Relaxed crystal structures

BaCaThO4 (Pmc21), relaxed in r2SCAN:
{"group": "Pmc2_1", "cell": {"a": 3.656, "b": 6.159, "c": 10.749}, "sites": [["Th", "2a", 0, 0.7354, 0], ["Ba", "2b", 0.5, 0.8116, 0.3176], ["Ca", "2b", 0.5, 0.6964, 0.6713], ["O", "2b", 0.5, 0.9702, 0.0493], ["O", "2b", 0.5, 0.503, 0.9752], ["O", "2a", 0, 0.5751, 0.1907], ["O", "2a", 0, 0.868, 0.7998]]}

BaCaThO4 (Cmc21), relaxed in r2SCAN:
{"group": "Cmc2_1", "cell": {"a": 3.586, "b": 11.57, "c": 11.569}, "sites": [["Ba", "4a", 0, 0.3889, 0.25], ["Th", "4a", 0, 0.1332, 0.0625], ["Ca", "4a", 0, 0.1365, 0.4195], ["O", "4a", 0, 0.5102, -0.0041], ["O", "4a", 0, 0.0525, 0.2398], ["O", "4a", 0, 0.24, 0.599], ["O", "4a", 0, 0.2299, 0.8921]]}

BaCaThO4 (Pmc21), relaxed in r2SCAN:
{"group": "Pmc2_1", "cell": {"a": 3.688, "b": 10.762, "c": 6.06}, "sites": [["Th", "2a", 0, 0.724, 0], ["Ba", "2b", 0.5, 0.0803, 0.0542], ["Ca", "2b", 0.5, 0.4325, 0.9493], ["O", "2b", 0.5, 0.7587, 0.2395], ["O", "2b", 0.5, 0.6905, 0.769], ["O", "2a", 0, 0.9254, 0.8728], ["O", "2a", 0, 0.5359, 0.1723]]}

BaCdThO4 (Cmc21), relaxed in r2SCAN:
{"group": "Cmc2_1", "cell": {"a": 3.637, "b": 11.318, "c": 11.471}, "sites": [["Ba", "4a", 0, 0.394, 0.25], ["Th", "4a", 0, 0.1366, 0.0598], ["Cd", "4a", 0, 0.1409, 0.4165], ["O", "4a", 0, 0.5177, 0.001], ["O", "4a", 0, 0.063, 0.2437], ["O", "4a", 0, 0.2307, 0.5948], ["O", "4a", 0, 0.2239, 0.8833]]}

BaMgThO4 (Cmc21), relaxed in r2SCAN:
{"group": "Cmc2_1", "cell": {"a": 3.598, "b": 11.67, "c": 10.943}, "sites": [["Ba", "4a", 0, 0.4104, 0.25], ["Th", "4a", 0, 0.1502, 0.0675], ["Mg", "4a", 0, 0.1627, 0.4084], ["O", "4a", 0, 0.5387, 0.01], ["O", "4a", 0, 0.0706, 0.2591], ["O", "4a", 0, 0.2142, 0.5863], ["O", "4a", 0, 0.2395, 0.8822]]}

BaSrThO4 (Pmc21), relaxed in r2SCAN:
{"group": "Pmc2_1", "cell": {"a": 3.711, "b": 6.307, "c": 10.891}, "sites": [["Th", "2a", 0, 0.7428, 0], ["Ba", "2b", 0.5, 0.8089, 0.3196], ["Sr", "2b", 0.5, 0.6946, 0.6762], ["O", "2b", 0.5, 0.9687, 0.0456], ["O", "2b", 0.5, 0.5194, 0.9654], ["O", "2a", 0, 0.5897, 0.1892], ["O", "2a", 0, 0.8786, 0.8051]]}

BaSrThO4 (Cmc21), relaxed in r2SCAN:
{"group": "Cmc2_1", "cell": {"a": 3.626, "b": 11.978, "c": 11.74}, "sites": [["Ba", "4a", 0, 0.3871, 0.25], ["Th", "4a", 0, 0.1296, 0.0652], ["Sr", "4a", 0, 0.136, 0.4209], ["O", "4a", 0, 0.5113, 0.0013], ["O", "4a", 0, 0.0428, 0.2354], ["O", "4a", 0, 0.2497, 0.6057], ["O", "4a", 0, 0.2199, 0.8949]]}

BaSrThO4 (Cmc21), relaxed in r2SCAN:
{"group": "Cmc2_1", "cell": {"a": 3.61, "b": 12.431, "c": 11.494}, "sites": [["Sr", "4a", 0, 0.3873, 0.255], ["Th", "4a", 0, 0.1272, 0.059], ["Ba", "4a", 0, 0.1337, 0.4086], ["O", "4a", 0, 0.5246, -0.0208], ["O", "4a", 0, 0.0191, 0.2185], ["O", "4a", 0, 0.2578, 0.6088], ["O", "4a", 0, 0.2118, 0.8838]]}
